Relaxed structures from a DFT study of antisite disorder in CuAl (C2/m); long-range order parameter 0.76, where 1 is ordered and 0 random

They can include metastable forms, forms that only their symmetry keeps from distorting, and reference structures, such as a clean host or a free molecule. Many lattices were held, and may come from another functional. Learned potentials proposed many of the starting structures, and made any amorphous part.

A periodic cell (100 Al and 100 Cu atoms), relaxed in PBEsol with the lattice free:
200
Lattice="-1.8394 6.1379 11.2724 3.9223 12.2865 -5.6368 -14.0625 2.0434 -5.6558" pbc="T T T"
Al -9.993 14.313 -8.787
Al -10.206 10.322 -8.618
Al -8.076 12.357 -8.211
Cu -11.843 6.138 -7.008
Cu -10.251 8.202 -6.957
Cu -10.185 12.322 -6.992
Cu -4.234 14.29 -6.955
Cu -10.252 16.34 -7.025
Cu -11.927 10.168 -6.891
Cu -4.192 10.244 -6.912
Al -5.685 12.288 -6.761
Al -12.494 4.147 -5.749
Al -9.548 6.139 -5.668
Al -9.426 10.244 -5.731
Cu -2.061 10.198 -5.673
Cu -8.011 12.297 -5.659
Al -9.424 14.335 -5.669
Al -12.607 8.019 -5.642
Cu -8.101 8.178 -5.575
Al -3.523 8.191 -5.612
Al -0.742 12.265 -5.612
Al -6.625 14.423 -5.562
Al -6.641 10.178 -5.505
Cu -3.447 12.266 -5.49
Al -6.73 6.187 -5.262
Cu -11.854 2.071 -4.354
Cu -10.247 16.373 -4.356
Cu -10.217 4.102 -4.327
Cu -11.899 6.076 -4.328
Cu -4.288 6.14 -4.342
Cu -10.249 8.194 -4.325
Cu -5.889 8.237 -4.283
Al -11.865 10.146 -4.277
Cu -4.27 10.219 -4.303
Cu 0.104 10.247 -4.339
Cu -10.26 12.219 -4.345
Cu -5.918 12.307 -4.274
Cu 1.827 12.314 -4.318
Cu -11.955 14.327 -4.345
Cu -4.257 14.341 -4.343
Al -7.936 16.422 -3.19
Al -2.019 10.189 -3.098
Al -1.945 14.487 -3.11
Al -7.93 4.27 -3.008
Al -2.012 6.092 -3.02
Al -7.983 12.267 -3.027
Al -9.9 2.053 -2.921
Al -7.858 8.059 -2.863
Al -3.975 12.286 -2.87
Al -9.995 14.256 -2.933
Al -10.125 6.216 -2.762
Al -9.856 10.158 -2.804
Cu 1.943 10.197 -2.791
Al -0.128 12.25 -2.785
Al -12.089 4.106 -2.673
Al -4.217 4.183 -2.685
Al -4.123 8.098 -2.746
Cu -12.067 8.164 -2.657
Al -0.041 8.238 -2.724
Al -6.119 2.069 -2.611
Cu -6.06 6.147 -2.626
Al -6.051 10.264 -2.558
Al -6.055 14.333 -2.605
Al -12.056 12.316 -2.55
Cu -9.809 4.081 -1.376
Cu -2.172 4.065 -1.415
Cu -2.114 8.148 -1.365
Cu -3.809 10.17 -1.364
Cu -2.115 12.303 -1.36
Al 2.217 12.282 -1.413
Cu -8.177 14.367 -1.372
Cu -3.782 14.353 -1.387
Al -9.794 16.36 -1.38
Cu -8.19 18.367 -1.4
Cu -3.841 2.08 -1.338
Cu -8.197 6.124 -1.295
Cu -9.77 8.197 -1.26
Cu -8.119 10.238 -1.277
Cu -9.78 12.242 -1.322
Cu -2.198 16.429 -1.334
Cu -3.775 6.147 -1.228
Cu -4.562 12.239 -0.257
Al -1.366 14.393 -0.272
Cu -11.995 4.134 -0.093
Al -7.436 4.079 -0.074
Al -13.436 6.148 -0.085
Cu -12.004 8.175 -0.07
Al -1.677 10.244 -0.075
Al 1.594 10.208 -0.064
Al -7.344 12.293 -0.068
Al -7.327 16.368 -0.052
Al -4.6 16.433 -0.12
Cu -5.999 2.065 -0.03
Al -1.575 2.131 -0.028
Cu -0.009 4.017 0.002
Al -1.49 5.996 -0.037
Cu -6 6.094 -0.037
Al -10.537 6.165 0.025
Cu -7.441 8.176 -0.03
Al -4.755 8.186 0.02
Al -0.037 8.173 0.006
Al -10.627 10.218 -0.007
Cu -5.981 10.249 -0.004
Cu -12.01 12.245 -0.004
Al -0.015 12.241 0.049
Al -10.596 14.188 -0.045
Cu -5.984 14.327 -0.013
Al 1.478 14.448 0.003
Cu -11.91 16.368 -0.02
Al -10.5 18.486 -0.001
Cu -13.44 10.228 0.053
Al -4.543 4.096 0.183
Cu -14.194 8.204 1.241
Al -3.855 14.16 1.151
Cu -3.812 1.977 1.252
Cu -9.787 4.13 1.263
Cu -2.202 4.132 1.335
Cu -8.179 6.117 1.265
Cu -3.809 6.208 1.315
Cu -9.825 8.215 1.318
Cu -3.799 10.237 1.309
Cu -8.179 10.275 1.259
Cu -9.83 12.267 1.333
Cu -2.145 12.338 1.313
Cu -8.205 14.366 1.255
Al -2.178 16.399 1.279
Cu -8.162 18.368 1.287
Al -2.221 8.112 1.425
Al -9.842 16.328 1.355
Al -5.871 5.915 2.517
Al -7.739 8.168 2.546
Al -12.002 8.348 2.462
Al -5.873 10.265 2.523
Al -11.985 12.139 2.522
Al 0.079 4.355 2.6
Al -5.733 18.254 2.582
Al -7.911 12.341 2.747
Al -5.901 14.377 2.716
Al 0.208 16.543 2.704
Al -2.029 2.187 2.798
Al -7.982 4.105 2.78
Al -14.022 6.277 2.752
Cu -13.978 10.22 2.802
Al 0.082 12.273 2.771
Cu -2.002 6.128 2.882
Al -1.956 10.308 2.867
Al -1.972 14.314 2.906
Al 1.936 14.36 2.927
Cu -3.978 16.233 2.923
Al -7.844 16.322 2.871
Al -2.105 18.444 2.943
Cu -4.003 4.066 2.986
Al -9.993 6.239 2.986
Al 0.188 8.073 2.983
Al -9.985 10.221 2.964
Al -3.984 12.207 3.086
Al -9.993 14.208 3.108
Al -4.102 8.039 3.174
Cu -7.715 6.209 4.232
Cu -1.706 4.12 4.319
Cu -13.671 8.2 4.288
Cu -1.81 8.23 4.329
Cu -12.051 10.24 4.276
Cu -6.095 12.26 4.316
Cu -0.045 14.343 4.321
Cu -1.704 16.372 4.32
Cu -0.133 18.433 4.339
Cu -0.134 6.142 4.394
Cu -6.184 8.313 4.355
Cu -0.105 10.228 4.362
Al -7.724 10.287 4.416
Cu -1.741 12.302 4.426
Cu -7.739 14.265 4.422
Al -5.33 6.244 5.465
Al -11.369 8.178 5.514
Cu -9.935 6.155 5.579
Al -2.452 6.172 5.624
Cu -9.9 10.226 5.598
Cu -3.955 4.162 5.658
Al -8.509 8.115 5.715
Cu -3.937 8.227 5.696
Al -2.454 10.246 5.712
Cu -3.923 12.3 5.668
Al 0.633 12.267 5.653
Al -2.473 14.343 5.69
Al 0.573 16.329 5.747
Al -5.285 10.255 5.757
Cu -1.759 4.107 6.9
Cu -7.67 6.096 6.86
Cu -1.725 8.197 6.895
Cu -7.746 10.161 6.941
Cu -0.135 10.235 6.941
Cu -0.091 14.283 6.906
Cu -6.097 8.176 7.002
Cu -1.763 12.287 7
Al -3.787 8.073 8.254
Cu -1.966 6.179 8.478
Al 0.111 12.266 8.457
Al -1.87 10.104 8.667
Al -1.86 6.204 10.99

A periodic cell (100 Al and 100 Cu atoms), relaxed in PBEsol with the lattice free:
200
Lattice="9.8822 -6.1255 -5.6348 -3.9095 -12.2529 5.6384 -10.1295 -2.0506 -11.3208" pbc="T T T"
Cu -0.277 -8.213 -16.921
Al -0.242 -8.084 -14.352
Al -2.262 -10.184 -14.179
Al -2.576 -6.197 -13.646
Cu -1.912 -12.224 -12.644
Cu -0.377 -6.157 -12.577
Cu -6.346 -4.064 -12.594
Al -0.323 -10.279 -12.524
Cu -1.904 -8.278 -12.523
Cu -4.176 -8.168 -11.459
Al -5.627 -14.231 -11.393
Al -2.845 -14.212 -11.386
Al -8.669 -4.098 -11.385
Cu -4.129 -16.351 -11.285
Cu -4.174 -12.225 -11.337
Al -5.614 -10.254 -11.33
Cu 1.834 -10.192 -11.34
Al -5.433 -6.051 -11.256
Al -2.804 -10.224 -11.173
Al 3.187 -8.168 -11.194
Al 0.413 -8.103 -11.149
Cu -2.731 -6.132 -11.092
Al 0.609 -12.249 -10.942
Al -6.282 -16.585 -10.108
Cu -6.282 -8.146 -10.074
Al -2.003 -16.319 -10.037
Cu -7.974 -14.367 -9.985
Cu -6.323 -12.285 -9.967
Cu -1.975 -12.296 -9.967
Cu -1.96 -8.22 -10.005
Cu -7.918 -6.078 -10.003
Cu -6.305 -4.063 -9.997
Cu -0.37 -14.348 -9.928
Cu -7.927 -10.206 -9.928
Cu -0.362 -10.207 -9.95
Cu -0.344 -6.112 -9.941
Al -10.073 -6.128 -8.899
Al -10.063 -10.23 -8.809
Al -3.998 -7.975 -8.775
Al 1.935 -14.283 -8.662
Al -4.059 -12.26 -8.707
Al -3.976 -4.23 -8.677
Cu 1.888 -10.246 -8.632
Al 1.965 -6.298 -8.639
Al -4.088 -16.404 -8.529
Al -6.089 -14.32 -8.481
Al -5.981 -10.185 -8.534
Al -6.1 -6.115 -8.464
Al -0.119 -4.096 -8.46
Al -0.085 -16.372 -8.397
Al -0.128 -12.197 -8.395
Al -0.204 -8.164 -8.404
Al -8.107 -12.222 -8.252
Al 3.748 -12.132 -8.292
Al -2.174 -10.186 -8.25
Cu 3.683 -8.315 -8.256
Al -8.003 -8.181 -8.271
Cu -2.157 -6.133 -8.331
Al -8.084 -4.06 -8.336
Al -2.146 -18.461 -8.15
Al -8.132 -16.214 -8.16
Al -2.133 -14.234 -8.159
Cu -11.895 -14.29 -6.997
Cu -4.239 -14.34 -6.986
Cu 0.111 -14.315 -6.953
Cu -5.851 -12.275 -6.984
Cu -10.214 -12.224 -7.022
Cu -11.804 -10.157 -7.001
Cu -5.808 -8.187 -6.97
Cu 6.024 -8.17 -7.024
Cu 0.088 -6.157 -7.002
Cu 7.681 -6.246 -7.013
Cu -4.243 -6.137 -6.993
Cu -5.847 -4.054 -6.966
Cu 0.116 -18.413 -6.91
Cu -5.887 -16.336 -6.878
Cu 1.74 -16.31 -6.935
Cu 1.734 -12.315 -6.94
Cu -4.229 -10.253 -6.95
Cu 0.072 -10.208 -6.947
Cu 1.654 -8.177 -6.906
Al -10.193 -8.094 -6.895
Cu 1.722 -4.25 -6.941
Cu -4.186 -2.019 -6.945
Al 2.455 -10.22 -5.795
Al -3.455 -8.134 -5.797
Cu 5.299 -6.132 -5.772
Al -9.531 -14.286 -5.687
Al -3.49 -12.363 -5.695
Al -12.577 -12.343 -5.713
Cu -8.044 -12.309 -5.663
Cu 3.908 -12.257 -5.68
Al -6.633 -10.234 -5.724
Cu -8.037 -8.194 -5.67
Cu 3.901 -8.242 -5.692
Al 2.625 -6.219 -5.703
Cu -2.071 -6.149 -5.666
Al -3.569 -4.174 -5.688
Al -0.662 -4.158 -5.66
Cu -2.08 -18.345 -5.597
Cu -8.041 -16.262 -5.606
Al -3.533 -16.347 -5.608
Al -0.643 -16.337 -5.572
Al -6.562 -14.28 -5.602
Cu -2.064 -14.339 -5.615
Al 2.477 -14.294 -5.628
Al -0.645 -12.296 -5.642
Al -9.375 -10.291 -5.611
Cu -2.11 -10.247 -5.63
Al 5.349 -10.206 -5.638
Al -6.532 -6.13 -5.642
Al -0.64 -8.19 -5.529
Cu 3.876 -4.105 -5.539
Al 7.603 -5.901 -4.613
Cu 0.227 -6.105 -4.509
Cu 0.105 -10.283 -4.425
Cu 7.687 -10.195 -4.389
Cu 1.717 -8.156 -4.351
Cu 6.082 -8.126 -4.406
Cu -5.876 -4.082 -4.359
Cu 0.084 -18.367 -4.334
Cu -5.859 -16.3 -4.339
Cu 1.682 -16.304 -4.327
Cu -11.902 -14.302 -4.307
Cu -4.23 -14.297 -4.344
Cu 0.113 -14.328 -4.345
Cu -10.289 -12.251 -4.337
Cu -5.886 -12.201 -4.333
Cu 1.742 -12.242 -4.345
Cu 6.038 -12.249 -4.335
Al -4.212 -10.264 -4.315
Cu -5.864 -8.231 -4.329
Cu -4.244 -6.154 -4.345
Al 1.721 -4.005 -4.27
Al -4.339 -1.943 -4.138
Al 3.924 -8.272 -3.189
Cu 3.935 -16.322 -3.093
Al 3.95 -12.21 -3.087
Al -1.848 -6.126 -3.067
Cu -2.004 -14.405 -3.036
Al -7.986 -12.262 -3.046
Al -1.841 -10.154 -2.976
Al 4.017 -3.852 -2.971
Cu -3.98 -12.294 -2.858
Al 7.876 -12.239 -2.863
Al -1.902 -2.142 -2.898
Cu 1.888 -18.258 -2.784
Al 2.008 -14.367 -2.848
Al -9.953 -14.314 -2.848
Al -0.189 -12.431 -2.8
Al 1.794 -10.169 -2.789
Al -4.034 -8.071 -2.814
Al -4.093 -4.135 -2.77
Cu -0.174 -4.025 -2.765
Al 5.814 -14.353 -2.715
Al -6.034 -14.244 -2.734
Cu -0.112 -8.317 -2.745
Al 5.809 -6.23 -2.747
Cu 1.762 -2.032 -2.683
Al -0.061 -16.386 -2.559
Al 5.911 -10.207 -2.632
Al -6.074 -10.289 -2.517
Al 1.064 -6.175 -2.325
Cu 2.142 -12.233 -1.36
Cu 3.81 -10.178 -1.412
Cu -3.778 -10.144 -1.432
Cu -2.146 -8.099 -1.38
Al 3.662 -6.084 -1.392
Cu 2.199 -4.12 -1.352
Cu -3.823 -14.317 -1.339
Cu 3.815 -14.178 -1.325
Cu -2.124 -12.152 -1.317
Cu 2.241 -8.117 -1.34
Cu -3.79 -6.117 -1.331
Cu -2.184 -4.13 -1.348
Cu 2.272 -16.35 -1.22
Al 4.821 -16.346 -0.794
Al -1.335 -14.378 -0.602
Al -4.536 -12.149 -0.244
Al 1.428 -14.383 -0.055
Al -1.468 -10.057 -0.087
Cu 0.048 -8.108 -0.112
Al -1.463 -6.119 -0.057
Cu 0.029 -4.123 -0.139
Al -1.409 -2.12 -0.103
Al -5.994 -14.269 -0.001
Al 0.047 -12.181 -0.048
Cu -5.953 -10.158 0.012
Al 1.578 -10.101 0.032
Al -4.507 -8.166 -0.007
Al -7.453 -12.109 0.056
Al 1.391 -6.104 0.332
Cu -3.856 -14.276 1.237
Al -2.19 -12.438 1.262
Cu -3.768 -10.273 1.267
Cu -2.181 -8.14 1.286
Cu 2.141 -16.31 1.417
Al 0.085 -12.262 2.728
Al -1.961 -10.183 2.814
Al -4.092 -12.212 2.996

A periodic cell (100 Al and 100 Cu atoms), relaxed in PBEsol with the lattice free:
200
Lattice="8.0431 8.1976 5.6335 7.8128 0.0012 -11.2444 -8.0388 12.2917 -5.6328" pbc="T T T"
Al -0.013 12.54 -14.36
Al 3.68 8.266 -13.958
Al 1.671 10.27 -14.024
Al 3.663 16.32 -14.014
Cu 1.774 14.366 -13.922
Cu 5.693 4.071 -12.56
Cu 4.009 6.111 -12.575
Cu 5.621 8.197 -12.563
Cu 3.965 10.296 -12.572
Cu 5.631 12.309 -12.603
Cu 5.633 16.375 -12.606
Cu -0.28 10.304 -12.539
Al -1.885 12.285 -12.484
Cu 4.042 14.356 -12.547
Al 6.356 18.447 -11.357
Al 6.354 6.147 -11.268
Al 0.319 8.141 -11.283
Cu 7.76 8.139 -11.272
Al 6.277 10.247 -11.313
Cu -4.08 12.276 -11.286
Cu 7.784 12.295 -11.252
Cu 1.856 14.379 -11.292
Al 6.474 2.049 -11.158
Al 3.364 8.116 -11.165
Al 1.868 10.227 -11.216
Al 0.485 12.387 -11.16
Al 3.375 12.376 -11.224
Al 6.319 14.342 -11.178
Al 3.289 16.387 -11.208
Cu 7.787 16.441 -11.248
Cu 1.792 6.181 -11.05
Cu 5.627 4.095 -9.965
Cu -0.333 14.36 -9.952
Cu 5.642 16.402 -9.991
Cu 4.034 6.142 -9.921
Cu 5.64 8.213 -9.903
Cu -0.263 10.241 -9.893
Cu 3.985 10.257 -9.887
Cu -1.934 12.182 -9.943
Cu 5.635 12.296 -9.945
Cu 4.004 14.362 -9.918
Cu 4.035 18.4 -9.89
Al 7.882 8.16 -8.661
Al -4 12.278 -8.664
Al 1.883 14.259 -8.725
Al 7.872 16.155 -8.661
Al 7.938 3.963 -8.622
Al 0.026 8.156 -8.455
Al 6.003 10.314 -8.513
Cu 7.899 12.265 -8.542
Cu 5.903 14.343 -8.469
Al 6.036 18.397 -8.55
Al 5.765 2.115 -8.365
Al 5.896 6.121 -8.45
Cu 2.034 6.345 -8.443
Al 11.791 8.164 -8.429
Al 2.021 10.334 -8.398
Al 3.767 4.233 -8.283
Al -0.189 12.35 -8.345
Cu -2.143 14.253 -8.301
Al 3.957 16.283 -8.261
Al 9.76 6.123 -8.232
Al 3.798 8.163 -8.213
Al -2.122 10.198 -8.186
Al 9.65 10.261 -8.181
Al 3.908 12.411 -8.179
Al 9.726 14.109 -7.951
Cu 0.079 6.059 -6.985
Cu 6.076 8.207 -6.986
Cu -4.223 10.324 -6.953
Cu -5.843 12.321 -6.969
Al -4.199 14.284 -6.956
Cu 7.694 2.042 -6.928
Cu 1.774 4.047 -6.882
Cu 6.025 4.094 -6.9
Cu 7.723 6.119 -6.942
Cu 12.04 6.139 -6.922
Cu 13.674 8.234 -6.936
Cu 1.738 8.33 -6.856
Cu 0.083 10.272 -6.913
Cu 1.761 12.318 -6.901
Cu 6.09 12.281 -6.931
Cu 7.636 14.346 -6.858
Cu 0.172 14.363 -6.853
Al 1.735 16.378 -6.93
Cu 6.119 16.461 -6.934
Cu 7.654 10.186 -6.813
Al 12.035 10.25 -6.805
Cu 8.54 12.286 -5.927
Al 2.322 6.226 -5.757
Al -3.45 8.306 -5.785
Al 5.156 10.196 -5.788
Al 5.308 14.401 -5.826
Cu -2.091 14.389 -5.663
Cu 3.864 16.396 -5.662
Al 8.428 4.087 -5.62
Cu 9.861 6.106 -5.631
Al 5.43 6.242 -5.631
Cu -2.076 6.262 -5.586
Cu 3.887 8.149 -5.634
Al 8.423 8.17 -5.636
Cu 9.901 10.215 -5.588
Cu -2.072 10.262 -5.629
Al -0.763 12.33 -5.599
Cu 3.963 12.305 -5.593
Al 2.486 18.515 -5.552
Al 2.48 1.966 -5.451
Al 3.877 4.167 -5.467
Al 11.27 8.094 -5.477
Al -0.574 8.213 -5.541
Cu 2.479 10.273 -5.53
Cu -3.484 12.302 -5.527
Al 11.198 12.372 -5.508
Al 2.517 14.27 -5.532
Al -0.717 16.381 -5.469
Al 5.326 18.347 -5.488
Al 5.338 2.027 -5.275
Cu 6.037 4.17 -4.369
Cu 0.109 6.116 -4.36
Cu 0.053 10.319 -4.4
Cu -5.832 12.27 -4.435
Al 6.304 12.291 -4.422
Cu -4.273 14.383 -4.385
Cu 1.7 4.085 -4.338
Cu 7.695 6.121 -4.281
Cu 1.714 8.16 -4.327
Cu 6.074 8.243 -4.341
Cu 13.719 8.194 -4.289
Cu -4.231 10.226 -4.342
Cu 12.084 10.218 -4.325
Cu 1.715 12.288 -4.307
Cu 0.076 14.329 -4.285
Cu 7.613 14.37 -4.291
Cu 1.714 16.391 -4.331
Cu 6.073 16.358 -4.26
Cu 0.094 18.405 -4.258
Cu 7.795 10.273 -4.22
Al 8.887 12.479 -3.473
Al 9.944 6.132 -3.093
Al 3.944 8.102 -3.114
Al 3.981 12.379 -3.092
Al -2.032 14.357 -3.071
Al 3.964 16.409 -3.062
Al -1.841 6.321 -2.962
Al -1.955 10.135 -3.043
Al 10.118 10.068 -2.998
Cu 4.055 4.038 -2.863
Al 1.824 10.168 -2.934
Al -4.054 12.348 -2.876
Cu 1.936 2.075 -2.801
Al 1.937 6.114 -2.84
Al 7.897 8.148 -2.797
Al 5.807 10.18 -2.782
Al 1.925 14.349 -2.815
Al 1.971 18.443 -2.795
Al 7.607 3.971 -2.685
Cu -0.094 8.256 -2.676
Al -0.037 4.064 -2.639
Al 5.79 6.057 -2.637
Al 11.903 8.058 -2.594
Al -0.127 12.293 -2.637
Al -0.068 16.372 -2.564
Al 5.921 14.402 -2.533
Al 8.142 10.492 -1.392
Cu 3.8 14.377 -1.351
Cu 2.181 4.087 -1.298
Cu 8.166 6.075 -1.34
Cu 3.779 6.167 -1.314
Cu 2.185 8.197 -1.34
Cu 9.796 8.201 -1.321
Al 3.717 10.236 -1.252
Cu 2.168 12.256 -1.338
Cu 2.198 16.412 -1.304
Al 1.202 10.152 -0.112
Al 4.703 12.42 -0.128
Al 1.28 14.404 -0.127
Cu -0.002 4.118 -0.001
Al 4.519 4.171 -0.018
Cu 5.992 6.149 0
Al 1.427 6.157 -0.007
Al 4.496 8.071 0.046
Al 7.527 8.088 0.045
Al 1.456 18.447 -0.022
Cu 0 20.47 -0.027
Al 1.417 2.059 0.052
Al 6.011 10.231 0.055
Cu 7.364 12.327 0.065
Cu 2.144 4.139 1.274
Cu 2.129 8.249 1.308
Cu 8.125 10.213 1.292
Al 2.066 12.258 1.27
Al 3.729 14.44 1.26
Cu 2.137 16.363 1.307
Cu 3.761 6.124 1.354
Cu 9.775 8.184 1.379
Cu 3.806 10.275 1.352
Al 6.024 6.109 2.598
Al 6.154 10.219 2.729
Al 4.186 12.319 2.748
Al 8.012 8.212 3.065
